Relaxed structures from a DFT study of the reaction SiH2Cl2(g) → SiHCl2* + H* (dissociative adsorption) at two neighbouring rebonded atoms at a step's foot (bare Ge and bare Ge) on otherwise H-covered Si(001)-2×1 with rebonded SB steps

They can include metastable forms and reference structures, such as a clean host or a free molecule. Learned potentials proposed many of the starting structures, and made any amorphous part.

A slab (Cl2Ge2H92Si203), relaxed in r2SCAN+rVV10 with the first 128 atoms held:
299
Lattice="15.3748 0 0 0 30.7495 0 0 0 27.5" pbc="T T F"
H 1.922 0.789 6
H 5.766 0.789 6
H 9.609 0.789 6
H 13.453 0.789 6
H 1.922 3.055 6
H 5.766 3.055 6
H 9.609 3.055 6
H 13.453 3.055 6
H 1.922 4.633 6
H 5.766 4.633 6
H 9.609 4.633 6
H 13.453 4.633 6
H 1.922 6.899 6
H 5.766 6.899 6
H 9.609 6.899 6
H 13.453 6.899 6
H 1.922 8.476 6
H 5.766 8.476 6
H 9.609 8.476 6
H 13.453 8.476 6
H 1.922 10.742 6
H 5.766 10.742 6
H 9.609 10.742 6
H 13.453 10.742 6
H 1.922 12.32 6
H 5.766 12.32 6
H 9.609 12.32 6
H 13.453 12.32 6
H 1.922 14.586 6
H 5.766 14.586 6
H 9.609 14.586 6
H 13.453 14.586 6
H 1.922 16.164 6
H 5.766 16.164 6
H 9.609 16.164 6
H 13.453 16.164 6
H 1.922 18.43 6
H 5.766 18.43 6
H 9.609 18.43 6
H 13.453 18.43 6
H 1.922 20.007 6
H 5.766 20.007 6
H 9.609 20.007 6
H 13.453 20.007 6
H 1.922 22.273 6
H 5.766 22.273 6
H 9.609 22.273 6
H 13.453 22.273 6
H 1.922 23.851 6
H 5.766 23.851 6
H 9.609 23.851 6
H 13.453 23.851 6
H 1.922 26.117 6
H 5.766 26.117 6
H 9.609 26.117 6
H 13.453 26.117 6
H 1.922 27.695 6
H 5.766 27.695 6
H 9.609 27.695 6
H 13.453 27.695 6
H 1.922 29.961 6
H 5.766 29.961 6
H 9.609 29.961 6
H 13.453 29.961 6
Si 1.922 1.922 6.968
Si 5.766 1.922 6.968
Si 9.609 1.922 6.968
Si 13.453 1.922 6.968
Si 1.922 5.766 6.968
Si 5.766 5.766 6.968
Si 9.609 5.766 6.968
Si 13.453 5.766 6.968
Si 1.922 9.609 6.968
Si 5.766 9.609 6.968
Si 9.609 9.609 6.968
Si 13.453 9.609 6.968
Si 1.922 13.453 6.968
Si 5.766 13.453 6.968
Si 9.609 13.453 6.968
Si 13.453 13.453 6.968
Si 1.922 17.297 6.968
Si 5.766 17.297 6.968
Si 9.609 17.297 6.968
Si 13.453 17.297 6.968
Si 1.922 21.14 6.968
Si 5.766 21.14 6.968
Si 9.609 21.14 6.968
Si 13.453 21.14 6.968
Si 1.922 24.984 6.968
Si 5.766 24.984 6.968
Si 9.609 24.984 6.968
Si 13.453 24.984 6.968
Si 1.922 28.828 6.968
Si 5.766 28.828 6.968
Si 9.609 28.828 6.968
Si 13.453 28.828 6.968
Si 0 1.922 8.327
Si 3.844 1.922 8.327
Si 7.687 1.922 8.327
Si 11.531 1.922 8.327
Si 0 5.766 8.327
Si 3.844 5.766 8.327
Si 7.687 5.766 8.327
Si 11.531 5.766 8.327
Si 0 9.609 8.327
Si 3.844 9.609 8.327
Si 7.687 9.609 8.327
Si 11.531 9.609 8.327
Si 0 13.453 8.327
Si 3.844 13.453 8.327
Si 7.687 13.453 8.327
Si 11.531 13.453 8.327
Si 0 17.297 8.327
Si 3.844 17.297 8.327
Si 7.687 17.297 8.327
Si 11.531 17.297 8.327
Si 0 21.14 8.327
Si 3.844 21.14 8.327
Si 7.687 21.14 8.327
Si 11.531 21.14 8.327
Si 0 24.984 8.327
Si 3.844 24.984 8.327
Si 7.687 24.984 8.327
Si 11.531 24.984 8.327
Si 0 28.828 8.327
Si 3.844 28.828 8.327
Si 7.687 28.828 8.327
Si 11.531 28.828 8.327
Si 0 3.843 9.629
Si 3.843 3.843 9.629
Si 7.688 3.843 9.631
Si 11.53 3.844 9.631
Si 3.866 11.528 9.615
Si 7.675 11.525 9.626
Si 11.543 11.525 9.626
Si 15.353 11.528 9.615
Si 3.863 26.911 9.615
Si 7.668 26.911 9.615
Si 11.551 26.911 9.615
Si 15.355 26.911 9.615
Si 3.867 15.382 9.667
Si 7.661 15.382 9.669
Si 11.557 15.382 9.669
Si 15.352 15.382 9.667
Si 3.876 19.219 9.71
Si 7.654 19.219 9.71
Si 11.565 19.219 9.71
Si 15.342 19.219 9.71
Si 3.868 23.057 9.668
Si 7.662 23.057 9.668
Si 11.556 23.057 9.668
Si 15.35 23.057 9.668
Si 0.002 7.714 9.789
Si 3.842 7.714 9.789
Si 7.684 7.715 9.793
Si 11.534 7.715 9.793
Si 3.845 30.718 9.793
Si 7.685 30.718 9.794
Si 11.533 30.718 9.794
Si 15.373 30.719 9.794
Si 1.921 3.842 10.944
Si 5.764 3.839 10.943
Si 9.609 3.841 10.948
Si 13.453 3.84 10.943
Si 1.922 11.498 10.864
Si 9.609 11.499 10.908
Si 1.922 26.94 10.869
Si 9.609 26.941 10.868
Si 5.772 11.579 10.964
Si 13.447 11.579 10.963
Si 1.922 15.381 10.953
Si 9.609 15.391 10.952
Si 1.922 19.219 11.006
Si 9.609 19.225 11.003
Si 1.922 23.056 10.953
Si 9.609 23.06 10.951
Si 5.765 26.857 10.957
Si 13.453 26.858 10.957
Si 5.763 15.432 11.071
Si 13.456 15.432 11.071
Si 5.765 23.011 11.072
Si 13.453 23.011 11.072
Si 9.609 7.739 11.232
Si 1.922 7.754 11.232
Si 5.759 7.766 11.237
Si 13.46 7.766 11.236
Si 5.765 19.222 11.173
Si 13.454 19.222 11.173
Si 1.922 30.678 11.233
Si 5.764 30.657 11.243
Si 9.609 30.678 11.232
Si 13.454 30.658 11.243
Si 1.922 13.393 12.158
Si 9.609 13.415 12.176
Si 1.922 25.043 12.161
Si 9.609 25.046 12.16
Si 5.761 13.477 12.339
Si 13.459 13.477 12.339
Si 1.922 17.27 12.304
Si 9.609 17.28 12.303
Si 1.922 21.168 12.304
Si 9.609 21.174 12.302
Si 5.765 24.968 12.338
Si 13.453 24.968 12.338
Si 1.921 2.008 12.428
Si 5.763 1.998 12.423
Si 9.61 2.005 12.427
Si 13.454 2 12.425
Si 1.921 5.675 12.429
Si 5.764 5.677 12.425
Si 9.608 5.67 12.441
Si 13.454 5.678 12.426
Si 1.922 9.847 12.517
Si 9.609 9.804 12.531
Si 5.73 9.856 12.543
Si 13.491 9.856 12.541
Si 1.922 28.588 12.525
Si 9.609 28.589 12.524
Si 5.764 17.277 12.555
Si 13.455 17.277 12.555
Si 5.765 21.168 12.555
Si 13.454 21.168 12.555
Si 5.765 28.558 12.558
Si 13.454 28.558 12.558
Si 3.845 2.635 13.641
Si 7.684 2.628 13.637
Si 11.533 2.631 13.64
Si 15.373 2.635 13.641
Si 3.844 5.045 13.642
Si 7.679 5.037 13.644
Si 11.536 5.042 13.646
Si 15.373 5.046 13.642
Si 0.065 13.13 13.568
Si 3.779 13.131 13.567
Si 7.745 13.2 13.571
Si 11.474 13.2 13.57
Si 0.062 25.304 13.567
Si 3.781 25.304 13.567
Si 7.75 25.308 13.566
Si 11.469 25.308 13.566
Si 0.035 10.629 13.731
Si 3.809 10.629 13.729
Si 0.024 27.802 13.736
Si 3.82 27.802 13.736
Si 7.711 27.805 13.735
Si 11.507 27.805 13.735
Ge 7.693 10.628 13.765
Ge 11.527 10.63 13.758
Si 0.116 17.181 13.804
Si 3.728 17.181 13.804
Si 7.802 17.207 13.803
Si 11.416 17.206 13.803
Si 0.116 21.257 13.804
Si 3.728 21.257 13.804
Si 7.803 21.269 13.802
Si 11.416 21.269 13.802
Si 0.712 15.066 14.9
Si 3.132 15.066 14.9
Si 8.399 15.112 14.913
Si 10.82 15.111 14.914
Si 0.712 23.37 14.901
Si 3.132 23.37 14.901
Si 8.399 23.379 14.901
Si 10.819 23.379 14.901
H -0.001 2.108 15.038
H 3.844 2.107 15.038
H 7.683 2.101 15.035
H 11.533 2.103 15.037
H 7.664 5.543 15.047
H 3.845 5.572 15.039
H 11.547 5.555 15.047
H 15.373 5.573 15.04
Si 0.715 19.219 14.981
Si 3.129 19.219 14.981
Si 8.402 19.239 14.981
Si 10.817 19.239 14.981
H 0.047 10.136 15.139
H 3.797 10.136 15.138
H 0.039 28.294 15.146
H 3.804 28.294 15.146
H 7.727 28.296 15.145
H 11.491 28.296 15.145
Cl 9.515 7.917 15.792
H 9.686 10.799 15.766
H 0.227 15.066 16.314
H 3.617 15.066 16.313
H 7.908 15.109 16.324
H 11.311 15.109 16.324
H 0.227 23.37 16.314
H 3.617 23.37 16.314
H 7.913 23.375 16.313
H 11.305 23.375 16.313
H 0.221 19.219 16.391
H 3.623 19.219 16.391
H 7.906 19.234 16.39
H 11.312 19.234 16.39
Si 9.343 9.73 16.729
H 7.992 9.839 17.304
Cl 10.7 9.824 18.254
